Relaxed surfaces of ScLuSb2 (P4/mmm)

Miller indices refer to the conventional cell with roughly a = 4.2 Å, c = 6.0 Å. A slab's termination, or an adsorbate's site, needn't be the most stable one. Unless it was free, the lattice is the bulk crystal's, which may come from another functional.

A (001) slab (3 Lu, 6 Sb and 3 Sc atoms), relaxed in r2SCAN+rVV10 with the first 4 atoms held:
12
Lattice="4.2137 0 0 0 4.2137 0 0 0 30.1334" pbc="T T F"
Sc 0 0 13.577
Sb 2.107 2.107 13.577
Sb 0 0 16.556
Lu 2.107 2.107 16.556
Sb 2.107 2.107 7.492
Sc 0 0 7.782
Sb 0 0 10.645
Lu 2.107 2.107 10.56
Sb 2.107 2.107 19.522
Sc 0 0 19.556
Lu 2.107 2.107 22.423
Sb 0 0 22.63

A (110) slab (5 Lu, 10 Sb and 5 Sc atoms), relaxed in r2SCAN+rVV10:
20
Lattice="5.9574 0 0 0 5.9591 0 0 0 27.1583" pbc="T T F"
Sb 2.979 0 7.44
Sb 0 2.98 7.565
Lu 2.979 2.98 7.704
Sc 0 0 7.79
Lu 2.979 0 10.545
Sb 0 0 10.644
Sc 0 2.98 10.586
Sb 2.979 2.98 10.616
Sc 0 0 13.579
Sb 2.979 0 13.579
Sb 0 2.98 13.579
Lu 2.979 2.98 13.579
Sb 0 0 16.514
Sb 2.979 2.98 16.543
Lu 2.979 0 16.613
Sc 0 2.98 16.572
Sc 0 0 19.368
Lu 2.979 2.98 19.454
Sb 0 2.98 19.593
Sb 2.979 0 19.718
